Relaxed surfaces of FeTa2O6 (P42/mnm)

Miller indices refer to the conventional cell with roughly a = 4.8 Å, c = 9.2 Å. A slab's termination, or an adsorbate's site, needn't be the most stable one. Unless it was free, the lattice is the bulk crystal's, which may come from another functional.

A (100) slab with O added as an adsorbate (8 Fe, 49 O and 16 Ta atoms), relaxed in r2SCAN+U with the first 24 atoms held:
73
Lattice="-9.5397 0 0 -4.7699 -9.2038 0 0 0 24.0279" pbc="T T F"
O -10.255 -7.437 6.125
O -5.484 -7.437 6.124
O -10.258 -1.761 6.129
O -5.487 -1.761 6.129
O -10.193 -4.6 6.265
O -5.424 -4.6 6.265
Fe -10.573 -9.2 6.686
Fe -5.802 -9.2 6.686
Ta -9.639 -6.146 7.286
Ta -4.868 -6.146 7.286
Ta -9.639 -3.055 7.285
Ta -4.869 -3.055 7.285
O -13.045 -7.356 7.998
O -8.274 -7.356 7.997
O -8.429 -4.602 7.975
O -3.658 -4.602 7.974
O -8.272 -1.848 7.994
O -3.501 -1.848 7.994
O -10.822 -6.213 8.714
O -6.052 -6.213 8.714
O -10.822 -2.992 8.714
O -6.052 -2.992 8.714
O -6.304 0 8.667
O -1.534 0 8.668
Ta -12.018 -7.706 9.562
Ta -7.254 -7.672 9.56
Fe -7.235 -4.615 9.569
Fe -2.523 -4.573 9.577
Ta -7.238 -1.59 9.57
Ta -2.52 -1.515 9.6
O -8.174 -9.201 10.389
O -3.385 -6.149 10.436
O -8.18 -0.012 10.387
O -3.388 -3.047 10.458
O -8.221 -2.94 10.513
O -8.227 -6.317 10.582
O -5.748 -7.536 10.858
O -1.068 -1.666 10.942
O -10.678 -7.588 11.04
O -10.565 -4.625 10.996
O -5.739 -4.552 11.018
O -5.83 -1.615 11.022
Ta -4.937 -6.06 11.842
Fe -4.915 -9.188 11.899
Ta -9.696 -6.119 11.922
Ta -9.631 -3.045 11.961
Ta -4.882 -2.933 12.139
Fe -5.218 -0.076 12.356
O -8.724 -4.609 12.765
O -3.856 -4.598 12.766
O -13.375 -7.491 12.85
O -8.653 -1.653 12.917
O -8.775 -7.616 12.969
O -3.789 -1.593 13.008
O -6.279 -9.085 13.309
O -6.142 -6.325 13.257
O -10.996 -3.067 13.297
O -10.925 -6.171 13.439
O -6.135 -3.212 13.385
O -11.333 -9.187 13.809
Ta -7.371 -7.584 14.195
Ta -12.236 -7.47 14.308
Fe -2.605 -4.463 14.251
Fe -7.267 -4.364 14.545
Ta -2.281 -1.458 14.487
Ta -8.217 -1.218 14.763
O -10.046 -1.5 15.231
O -7.778 -9.107 15.331
O -7.707 -6.125 15.257
O -12.611 -5.933 15.307
O -3.022 -2.954 15.305
O -13.028 -8.667 15.581
O -7.497 -2.615 15.606

A (100) slab with O added as an adsorbate (8 Fe, 49 O and 16 Ta atoms, net moment 2 μB), relaxed in r2SCAN+U with the first 24 atoms held:
73
Lattice="-9.5397 0 0 -4.7699 -9.2038 0 0 0 24.0279" pbc="T T F"
O -10.255 -7.437 6.125
O -5.484 -7.437 6.124
O -10.258 -1.761 6.129
O -5.487 -1.761 6.129
O -10.193 -4.6 6.265
O -5.424 -4.6 6.265
Fe -10.573 -9.2 6.686
Fe -5.802 -9.2 6.686
Ta -9.639 -6.146 7.286
Ta -4.868 -6.146 7.286
Ta -9.639 -3.055 7.285
Ta -4.869 -3.055 7.285
O -13.045 -7.356 7.998
O -8.274 -7.356 7.997
O -8.429 -4.602 7.975
O -3.658 -4.602 7.974
O -8.272 -1.848 7.994
O -3.501 -1.848 7.994
O -10.822 -6.213 8.714
O -6.052 -6.213 8.714
O -10.822 -2.992 8.714
O -6.052 -2.992 8.714
O -6.304 0 8.667
O -1.534 0 8.668
Ta -7.243 -7.682 9.536
Fe -2.483 -4.604 9.549
Ta -12.019 -7.653 9.566
Fe -7.229 -4.59 9.575
Ta -7.24 -1.557 9.558
Ta -2.503 -1.577 9.575
O -8.175 -0.002 10.398
O -3.411 -0.004 10.388
O -8.223 -6.293 10.53
O -3.463 -2.945 10.523
O -3.422 -6.288 10.57
O -8.201 -2.9 10.569
O -10.569 -7.643 11.001
O -5.831 -7.533 10.961
O -1.062 -1.665 10.973
O -5.793 -1.568 11.006
O -10.564 -4.616 11.051
O -5.764 -4.564 11.099
Ta -9.62 -6.091 11.917
Ta -4.949 -6.089 11.889
Fe -4.893 -9.198 11.95
Ta -9.673 -3.058 11.96
Fe -4.944 -0.012 11.995
Ta -4.763 -2.929 12.099
O -8.666 -4.622 12.744
O -8.672 -7.667 12.848
O -3.894 -4.563 12.838
O -3.858 -1.482 12.829
O -13.375 -7.554 12.905
O -8.675 -1.674 12.998
O -6.186 -9.133 13.439
O -10.853 -6.264 13.404
O -6.109 -6.248 13.399
O -10.967 -3.064 13.369
O -6.16 -2.889 13.429
O -6.208 -0.007 13.454
Ta -7.386 -7.675 14.242
Ta -12.102 -7.602 14.234
Fe -2.602 -4.498 14.337
Fe -7.039 -4.587 14.356
Ta -7.413 -1.561 14.389
Ta -2.048 -1.495 14.697
O -7.773 -6.201 15.239
O -12.531 -9.113 15.344
O -12.543 -6.123 15.259
O -3.09 -3.016 15.286
O -7.821 -9.127 15.362
O -7.587 -3.003 15.445
O -10.134 -1.55 15.639

A (100) slab with O2H added as an adsorbate (8 Fe, 1 H, 50 O and 16 Ta atoms, net moment 1 μB), relaxed in r2SCAN+U with the first 24 atoms held:
75
Lattice="-9.5397 0 0 -4.7699 -9.2038 0 0 0 24.0279" pbc="T T F"
O -10.255 -7.437 6.125
O -5.484 -7.437 6.124
O -10.258 -1.761 6.129
O -5.487 -1.761 6.129
O -10.193 -4.6 6.265
O -5.424 -4.6 6.265
Fe -10.573 -9.2 6.686
Fe -5.802 -9.2 6.686
Ta -9.639 -6.146 7.286
Ta -4.868 -6.146 7.286
Ta -9.639 -3.055 7.285
Ta -4.869 -3.055 7.285
O -13.045 -7.356 7.998
O -8.274 -7.356 7.997
O -8.429 -4.602 7.975
O -3.658 -4.602 7.974
O -8.272 -1.848 7.994
O -3.501 -1.848 7.994
O -10.822 -6.213 8.714
O -6.052 -6.213 8.714
O -10.822 -2.992 8.714
O -6.052 -2.992 8.714
O -6.304 0 8.667
O -1.534 0 8.668
Ta -7.243 -7.663 9.544
Ta -12.022 -7.649 9.568
Fe -7.243 -4.583 9.573
Fe -2.478 -4.611 9.552
Ta -7.242 -1.558 9.565
Ta -2.487 -1.567 9.559
O -8.177 -0.002 10.393
O -3.409 -0.002 10.397
O -8.237 -6.27 10.511
O -3.463 -2.941 10.509
O -3.428 -6.295 10.565
O -8.203 -2.895 10.576
O -5.836 -7.521 10.949
O -10.555 -7.649 11.014
O -1.061 -1.677 10.957
O -5.779 -1.561 11.016
O -10.564 -4.611 11.09
O -5.783 -4.564 11.099
Fe -4.92 -9.201 11.928
Ta -9.605 -6.11 11.943
Ta -4.944 -6.104 11.943
Ta -9.697 -3.058 11.983
Ta -4.787 -3.029 12.031
Fe -4.867 -0.011 11.968
O -8.578 -7.626 12.805
O -8.677 -4.613 12.803
O -3.897 -4.589 12.807
O -3.794 -1.556 12.828
O -13.364 -7.573 12.876
O -8.609 -1.634 12.925
O -6.263 -9.186 13.36
O -10.819 -6.329 13.427
O -6.111 -6.292 13.411
O -10.914 -2.91 13.418
O -6.081 -2.882 13.441
O -6.114 -0.02 13.461
Ta -12.06 -7.647 14.186
Ta -7.334 -7.732 14.281
Ta -7.324 -1.571 14.268
Ta -2.471 -1.526 14.451
Fe -7.395 -4.628 14.572
Fe -2.751 -4.637 14.6
O -8.273 -9.196 15.035
O -12.611 -9.187 15.257
O -12.566 -6.375 15.389
O -7.802 -6.324 15.36
O -7.754 -2.905 15.413
O -3.182 -2.948 15.354
O -1.167 -0.935 15.829
O -5.826 -8.7 15.905
H -4.846 -8.622 15.877

A (100) slab with O2H added as an adsorbate (8 Fe, 1 H, 50 O and 16 Ta atoms, net moment 1 μB), relaxed in r2SCAN+U with the first 24 atoms held:
75
Lattice="-9.5397 0 0 -4.7699 -9.2038 0 0 0 24.0279" pbc="T T F"
O -10.255 -7.437 6.125
O -5.484 -7.437 6.124
O -10.258 -1.761 6.129
O -5.487 -1.761 6.129
O -10.193 -4.6 6.265
O -5.424 -4.6 6.265
Fe -10.573 -9.2 6.686
Fe -5.802 -9.2 6.686
Ta -9.639 -6.146 7.286
Ta -4.868 -6.146 7.286
Ta -9.639 -3.055 7.285
Ta -4.869 -3.055 7.285
O -13.045 -7.356 7.998
O -8.274 -7.356 7.997
O -8.429 -4.602 7.975
O -3.658 -4.602 7.974
O -8.272 -1.848 7.994
O -3.501 -1.848 7.994
O -10.822 -6.213 8.714
O -6.052 -6.213 8.714
O -10.822 -2.992 8.714
O -6.052 -2.992 8.714
O -6.304 0 8.667
O -1.534 0 8.668
Ta -2.478 -1.547 9.546
Ta -12.017 -7.666 9.553
Ta -7.253 -7.648 9.559
Fe -7.238 -4.581 9.57
Fe -2.468 -4.612 9.558
Ta -7.251 -1.573 9.578
O -8.176 -0.004 10.397
O -3.4 0 10.397
O -8.239 -6.261 10.519
O -3.433 -6.285 10.548
O -3.437 -2.94 10.52
O -8.241 -2.911 10.565
O -10.589 -7.572 10.986
O -5.847 -7.515 10.976
O -5.824 -1.666 11.008
O -1.065 -1.665 10.97
O -5.754 -4.568 11.076
O -10.566 -4.614 11.154
Fe -4.915 -9.192 11.931
Ta -4.906 -6.072 11.903
Ta -9.632 -6.195 11.957
Ta -9.712 -3.058 11.976
Ta -4.76 -2.971 12.016
Fe -4.822 -0.019 12.002
O -8.662 -4.604 12.845
O -3.874 -4.592 12.814
O -13.365 -7.581 12.884
O -8.491 -7.52 12.868
O -8.562 -1.624 12.892
O -3.751 -1.645 12.948
O -6.241 -9.121 13.398
O -6.083 -6.16 13.429
O -6.105 -3.021 13.446
O -10.808 -6.424 13.463
O -10.838 -2.803 13.466
O -6.134 -0.096 13.542
Ta -12.072 -7.704 14.196
Ta -7.281 -7.715 14.323
Fe -7.3 -4.64 14.274
Ta -7.337 -1.599 14.267
Ta -2.437 -1.538 14.508
Fe -3.037 -4.684 14.712
O -8.226 -9.143 15.084
O -7.689 -6.157 15.312
O -7.756 -3.079 15.301
O -7.918 -0.059 15.265
O -12.624 -6.454 15.426
O -3.155 -2.943 15.436
H -4.803 -8.608 15.897
O -1.145 -0.9 15.877
O -5.783 -8.671 15.962

A (100) slab with O2H added as an adsorbate (8 Fe, 1 H, 50 O and 16 Ta atoms, net moment 1 μB), relaxed in r2SCAN+U with the first 24 atoms held:
75
Lattice="-9.5397 0 0 -4.7699 -9.2038 0 0 0 24.0279" pbc="T T F"
O -10.255 -7.437 6.125
O -5.484 -7.437 6.124
O -10.258 -1.761 6.129
O -5.487 -1.761 6.129
O -10.193 -4.6 6.265
O -5.424 -4.6 6.265
Fe -10.573 -9.2 6.686
Fe -5.802 -9.2 6.686
Ta -9.639 -6.146 7.286
Ta -4.868 -6.146 7.286
Ta -9.639 -3.055 7.285
Ta -4.869 -3.055 7.285
O -13.045 -7.356 7.998
O -8.274 -7.356 7.997
O -8.429 -4.602 7.975
O -3.658 -4.602 7.974
O -8.272 -1.848 7.994
O -3.501 -1.848 7.994
O -10.822 -6.213 8.714
O -6.052 -6.213 8.714
O -10.822 -2.992 8.714
O -6.052 -2.992 8.714
O -6.304 0 8.667
O -1.534 0 8.668
Ta -12.022 -7.711 9.572
Ta -7.252 -7.626 9.569
Fe -7.242 -4.583 9.579
Fe -2.514 -4.615 9.581
Ta -7.252 -1.598 9.589
Ta -2.484 -1.505 9.562
O -8.181 -9.196 10.394
O -3.395 -6.155 10.437
O -3.391 -3.062 10.425
O -8.185 -0.012 10.396
O -8.236 -6.27 10.517
O -8.24 -2.91 10.555
O -5.792 -7.53 10.915
O -5.771 -1.654 10.941
O -10.629 -7.553 10.992
O -1.101 -1.684 10.965
O -10.582 -4.616 11.067
O -5.782 -4.573 11.073
Ta -4.942 -6.077 11.938
Fe -0.172 -0.008 11.93
Ta -9.622 -6.169 11.988
Ta -9.721 -3.09 11.996
Ta -4.788 -2.984 12.024
Fe -4.84 -0.01 12.011
O -13.318 -7.568 12.77
O -8.7 -4.604 12.793
O -3.887 -4.601 12.776
O -3.695 -1.661 12.836
O -8.526 -7.519 12.878
O -8.598 -1.645 12.881
O -6.232 -9.187 13.396
O -6.086 -6.282 13.393
O -6.083 -2.879 13.4
O -10.839 -6.319 13.462
O -10.878 -2.923 13.465
O -6.12 -0.024 13.56
Ta -12.098 -7.671 14.165
Ta -7.287 -7.746 14.334
Ta -7.344 -1.555 14.25
Ta -2.46 -1.556 14.488
Fe -2.787 -4.664 14.603
Fe -7.372 -4.634 14.569
O -3.498 -0.005 15.03
O -12.764 -9.194 15.198
O -12.638 -6.407 15.371
O -7.665 -6.322 15.431
O -3.179 -2.975 15.384
O -7.711 -2.905 15.406
H -4.83 -8.665 15.839
O -5.811 -8.721 15.946
O -1.179 -0.952 15.88

A (100) slab with O2H added as an adsorbate (8 Fe, 1 H, 50 O and 16 Ta atoms, net moment 1 μB), relaxed in r2SCAN+U with the first 24 atoms held:
75
Lattice="-9.5397 0 0 -4.7699 -9.2038 0 0 0 24.0279" pbc="T T F"
O -10.255 -7.437 6.125
O -5.484 -7.437 6.124
O -10.258 -1.761 6.129
O -5.487 -1.761 6.129
O -10.193 -4.6 6.265
O -5.424 -4.6 6.265
Fe -10.573 -9.2 6.686
Fe -5.802 -9.2 6.686
Ta -9.639 -6.146 7.286
Ta -4.868 -6.146 7.286
Ta -9.639 -3.055 7.285
Ta -4.869 -3.055 7.285
O -13.045 -7.356 7.998
O -8.274 -7.356 7.997
O -8.429 -4.602 7.975
O -3.658 -4.602 7.974
O -8.272 -1.848 7.994
O -3.501 -1.848 7.994
O -10.822 -6.213 8.714
O -6.052 -6.213 8.714
O -10.822 -2.992 8.714
O -6.052 -2.992 8.714
O -6.304 0 8.667
O -1.534 0 8.668
Ta -7.235 -7.68 9.533
Ta -12.026 -7.64 9.577
Fe -7.231 -4.581 9.563
Fe -2.476 -4.614 9.562
Ta -2.496 -1.58 9.573
Ta -7.241 -1.544 9.555
O -12.948 -9.202 10.396
O -3.399 -0.005 10.401
O -8.209 -6.266 10.512
O -3.476 -2.947 10.516
O -3.466 -6.281 10.551
O -8.215 -2.902 10.564
O -10.6 -7.542 11.01
O -5.842 -7.541 10.962
O -1.079 -1.697 10.987
O -5.821 -1.631 10.989
O -10.532 -4.613 11.082
O -5.798 -4.573 11.145
Ta -9.559 -6.16 11.935
Ta -4.957 -6.112 11.932
Fe -0.16 -0.013 11.934
Ta -9.654 -3.098 11.951
Ta -4.84 -2.955 12.025
Fe -4.823 -0.003 12.008
O -13.327 -7.589 12.844
O -8.635 -4.603 12.798
O -3.888 -4.596 12.83
O -8.547 -7.521 12.93
O -3.738 -1.673 12.913
O -8.635 -1.629 12.954
O -10.86 -6.179 13.43
O -1.501 -0.057 13.387
O -6.05 -6.375 13.45
O -10.887 -3.058 13.455
O -6.121 -2.833 13.453
O -10.899 -9.161 13.562
Ta -12.069 -7.612 14.18
Fe -2.559 -4.609 14.263
Ta -7.354 -1.513 14.292
Ta -7.286 -7.741 14.359
Ta -2.441 -1.563 14.471
Fe -7.422 -4.595 14.598
O -3.455 -0.045 15.086
O -12.717 -9.098 15.257
O -12.552 -6.178 15.267
O -3.046 -3.126 15.306
O -7.72 -6.313 15.423
O -7.745 -2.854 15.449
H -4.796 -8.683 15.849
O -1.124 -0.982 15.848
O -5.782 -8.747 15.935

A (100) slab with O2H added as an adsorbate (8 Fe, 1 H, 50 O and 16 Ta atoms, net moment 1 μB), relaxed in r2SCAN+U with the first 24 atoms held:
75
Lattice="-9.5397 0 0 -4.7699 -9.2038 0 0 0 24.0279" pbc="T T F"
O -10.255 -7.437 6.125
O -5.484 -7.437 6.124
O -10.258 -1.761 6.129
O -5.487 -1.761 6.129
O -10.193 -4.6 6.265
O -5.424 -4.6 6.265
Fe -10.573 -9.2 6.686
Fe -5.802 -9.2 6.686
Ta -9.639 -6.146 7.286
Ta -4.868 -6.146 7.286
Ta -9.639 -3.055 7.285
Ta -4.869 -3.055 7.285
O -13.045 -7.356 7.998
O -8.274 -7.356 7.997
O -8.429 -4.602 7.975
O -3.658 -4.602 7.974
O -8.272 -1.848 7.994
O -3.501 -1.848 7.994
O -10.822 -6.213 8.714
O -6.052 -6.213 8.714
O -10.822 -2.992 8.714
O -6.052 -2.992 8.714
O -6.304 0 8.667
O -1.534 0 8.668
Ta -12.009 -7.69 9.537
Fe -2.475 -4.614 9.545
Ta -2.48 -1.55 9.544
Ta -7.244 -7.652 9.56
Fe -7.235 -4.578 9.576
Ta -7.266 -1.597 9.599
O -8.171 -0.009 10.415
O -3.408 -0.001 10.379
O -8.229 -6.269 10.533
O -3.436 -6.289 10.539
O -3.431 -2.941 10.517
O -8.265 -2.915 10.566
O -10.596 -7.566 10.969
O -5.846 -7.521 10.995
O -5.824 -1.685 10.997
O -1.073 -1.629 11
O -10.566 -4.62 11.116
O -5.751 -4.562 11.073
Ta -9.66 -6.168 11.918
Ta -4.874 -6.044 11.879
Fe -4.899 -9.161 11.975
Ta -9.767 -3.047 12.001
Ta -4.722 -2.949 12.049
Fe -4.864 -0.037 11.961
O -8.521 -7.594 12.825
O -8.676 -4.597 12.838
O -3.872 -4.578 12.804
O -13.363 -7.538 12.927
O -3.724 -1.589 12.916
O -8.64 -1.647 12.952
O -10.766 -6.445 13.446
O -6.107 -6.152 13.403
O -11.01 -2.971 13.395
O -6.122 -2.994 13.438
O -6.161 -0.102 13.5
O -6.116 -9.072 13.575
Ta -7.314 -7.642 14.22
Fe -7.274 -4.613 14.229
Ta -12.083 -7.675 14.254
Ta -7.344 -1.568 14.273
Fe -2.654 -4.544 14.634
Ta -2.447 -1.525 14.575
O -7.987 -9.082 15.278
O -7.72 -6.13 15.269
O -7.727 -3.079 15.324
O -3.401 -2.863 15.314
O -7.849 -0.04 15.297
O -12.481 -6.31 15.39
O -10.437 -1.809 15.717
H -9.341 -3.274 16.087
O -10.314 -3.164 16.185

A (100) slab with O2H added as an adsorbate (8 Fe, 1 H, 50 O and 16 Ta atoms, net moment 1 μB), relaxed in r2SCAN+U with the first 24 atoms held:
75
Lattice="-9.5397 0 0 -4.7699 -9.2038 0 0 0 24.0279" pbc="T T F"
O -10.255 -7.437 6.125
O -5.484 -7.437 6.124
O -10.258 -1.761 6.129
O -5.487 -1.761 6.129
O -10.193 -4.6 6.265
O -5.424 -4.6 6.265
Fe -10.573 -9.2 6.686
Fe -5.802 -9.2 6.686
Ta -9.639 -6.146 7.286
Ta -4.868 -6.146 7.286
Ta -9.639 -3.055 7.285
Ta -4.869 -3.055 7.285
O -13.045 -7.356 7.998
O -8.274 -7.356 7.997
O -8.429 -4.602 7.975
O -3.658 -4.602 7.974
O -8.272 -1.848 7.994
O -3.501 -1.848 7.994
O -10.822 -6.213 8.714
O -6.052 -6.213 8.714
O -10.822 -2.992 8.714
O -6.052 -2.992 8.714
O -6.304 0 8.667
O -1.534 0 8.668
Ta -7.234 -7.683 9.532
Ta -12.027 -7.641 9.576
Fe -7.23 -4.581 9.564
Fe -2.475 -4.613 9.562
Ta -2.499 -1.582 9.575
Ta -7.241 -1.544 9.555
O -12.949 -9.202 10.395
O -3.399 -0.006 10.401
O -8.207 -6.265 10.514
O -3.467 -6.281 10.549
O -3.478 -2.948 10.516
O -8.213 -2.902 10.567
O -10.602 -7.541 11.014
O -5.839 -7.541 10.957
O -1.081 -1.698 10.99
O -5.817 -1.63 10.986
O -10.526 -4.612 11.081
O -5.802 -4.575 11.151
Ta -9.558 -6.163 11.933
Ta -4.953 -6.115 11.934
Fe -0.161 -0.011 11.933
Ta -9.655 -3.096 11.952
Ta -4.845 -2.956 12.029
Fe -4.822 -0.006 12.008
O -13.315 -7.591 12.834
O -8.639 -4.602 12.808
O -3.891 -4.596 12.832
O -8.548 -7.524 12.929
O -3.733 -1.676 12.909
O -8.637 -1.624 12.954
O -10.855 -6.175 13.432
O -1.505 -0.063 13.381
O -6.034 -6.409 13.451
O -10.886 -3.062 13.456
O -6.12 -2.81 13.454
O -10.896 -9.157 13.563
Ta -12.066 -7.606 14.178
Fe -2.559 -4.604 14.263
Ta -7.353 -1.502 14.289
Ta -7.283 -7.742 14.353
Ta -2.443 -1.561 14.47
Fe -7.516 -4.583 14.642
O -3.453 -0.047 15.085
O -12.714 -9.087 15.258
O -12.555 -6.175 15.264
O -3.044 -3.124 15.309
O -7.737 -6.318 15.421
O -7.755 -2.834 15.46
H -4.792 -8.677 15.836
O -1.121 -0.979 15.842
O -5.776 -8.746 15.923

A (100) slab with O2H added as an adsorbate (8 Fe, 1 H, 50 O and 16 Ta atoms, net moment 1 μB), relaxed in r2SCAN+U with the first 24 atoms held:
75
Lattice="-9.5397 0 0 -4.7699 -9.2038 0 0 0 24.0279" pbc="T T F"
O -10.255 -7.437 6.125
O -5.484 -7.437 6.124
O -10.258 -1.761 6.129
O -5.487 -1.761 6.129
O -10.193 -4.6 6.265
O -5.424 -4.6 6.265
Fe -10.573 -9.2 6.686
Fe -5.802 -9.2 6.686
Ta -9.639 -6.146 7.286
Ta -4.868 -6.146 7.286
Ta -9.639 -3.055 7.285
Ta -4.869 -3.055 7.285
O -13.045 -7.356 7.998
O -8.274 -7.356 7.997
O -8.429 -4.602 7.975
O -3.658 -4.602 7.974
O -8.272 -1.848 7.994
O -3.501 -1.848 7.994
O -10.822 -6.213 8.714
O -6.052 -6.213 8.714
O -10.822 -2.992 8.714
O -6.052 -2.992 8.714
O -6.304 0 8.667
O -1.534 0 8.668
Ta -2.474 -1.545 9.545
Ta -12.013 -7.669 9.551
Ta -7.259 -7.645 9.562
Fe -7.238 -4.582 9.57
Fe -2.466 -4.612 9.557
Ta -7.257 -1.576 9.58
O -8.177 -0.005 10.394
O -3.402 0.001 10.395
O -8.241 -6.26 10.52
O -3.432 -6.28 10.545
O -3.435 -2.944 10.52
O -8.243 -2.913 10.564
O -10.591 -7.568 10.988
O -5.847 -7.518 10.978
O -5.824 -1.662 11.008
O -1.066 -1.666 10.969
O -5.746 -4.569 11.072
O -10.573 -4.618 11.167
Fe -4.911 -9.197 11.935
Ta -4.905 -6.078 11.891
Ta -9.634 -6.196 11.97
Ta -9.716 -3.058 11.985
Ta -4.76 -2.963 12.007
Fe -4.82 -0.014 12.008
O -8.466 -7.527 12.85
O -8.66 -4.604 12.847
O -3.887 -4.591 12.835
O -13.346 -7.581 12.868
O -8.551 -1.623 12.883
O -3.746 -1.646 12.943
O -6.226 -9.12 13.409
O -6.071 -6.162 13.428
O -6.102 -3.022 13.445
O -10.765 -6.473 13.489
O -10.823 -2.773 13.473
O -6.135 -0.105 13.539
Ta -12.075 -7.699 14.201
Ta -7.274 -7.713 14.317
Fe -7.298 -4.637 14.275
Ta -7.331 -1.596 14.262
Ta -2.439 -1.538 14.514
Fe -3.31 -4.675 14.782
O -8.226 -9.139 15.074
O -7.682 -6.155 15.309
O -7.746 -3.077 15.303
O -7.914 -0.057 15.265
O -12.696 -6.457 15.409
O -3.201 -2.921 15.443
H -4.805 -8.618 15.905
O -1.155 -0.904 15.892
O -5.786 -8.675 15.975

A (100) slab (8 Fe, 48 O and 16 Ta atoms), relaxed in r2SCAN+U with the first 24 atoms held:
72
Lattice="-9.5397 0 0 -4.7699 -9.2038 0 0 0 24.0279" pbc="T T F"
O -10.255 -7.437 6.125
O -5.484 -7.437 6.124
O -10.258 -1.761 6.129
O -5.487 -1.761 6.129
O -10.193 -4.6 6.265
O -5.424 -4.6 6.265
Fe -10.573 -9.2 6.686
Fe -5.802 -9.2 6.686
Ta -9.639 -6.146 7.286
Ta -4.868 -6.146 7.286
Ta -9.639 -3.055 7.285
Ta -4.869 -3.055 7.285
O -13.045 -7.356 7.998
O -8.274 -7.356 7.997
O -8.429 -4.602 7.975
O -3.658 -4.602 7.974
O -8.272 -1.848 7.994
O -3.501 -1.848 7.994
O -10.822 -6.213 8.714
O -6.052 -6.213 8.714
O -10.822 -2.992 8.714
O -6.052 -2.992 8.714
O -6.304 0 8.667
O -1.534 0 8.668
Ta -12.022 -7.652 9.56
Ta -7.252 -7.652 9.559
Fe -7.24 -4.603 9.565
Fe -2.47 -4.603 9.565
Ta -7.251 -1.554 9.559
Ta -2.481 -1.554 9.559
O -8.187 -0.001 10.374
O -3.418 0 10.374
O -8.229 -6.27 10.535
O -3.459 -6.27 10.535
O -8.23 -2.934 10.534
O -3.46 -2.934 10.534
O -10.615 -7.536 10.992
O -5.845 -7.536 10.992
O -5.845 -1.668 10.991
O -1.075 -1.668 10.991
O -10.571 -4.602 11.151
O -5.802 -4.602 11.151
Ta -9.636 -6.156 11.967
Ta -4.866 -6.156 11.967
Ta -9.637 -3.05 11.967
Ta -4.867 -3.05 11.966
Fe -4.856 -0.001 11.962
Fe -0.086 -0.001 11.962
O -13.207 -7.593 12.813
O -8.437 -7.593 12.813
O -8.437 -1.611 12.813
O -3.667 -1.611 12.813
O -8.689 -4.602 12.858
O -3.919 -4.602 12.858
O -10.657 -6.449 13.532
O -5.887 -6.449 13.532
O -10.66 -2.755 13.529
O -5.89 -2.754 13.529
O -6.043 0 13.553
O -1.273 0 13.553
Ta -12.023 -7.657 14.242
Ta -7.254 -7.657 14.242
Ta -7.254 -1.544 14.241
Ta -2.484 -1.544 14.241
Fe -8.194 -4.598 14.842
Fe -3.425 -4.598 14.842
O -12.58 -9.202 15.261
O -7.81 -9.202 15.261
O -12.643 -6.363 15.398
O -7.873 -6.363 15.398
O -7.87 -2.836 15.402
O -3.101 -2.836 15.402
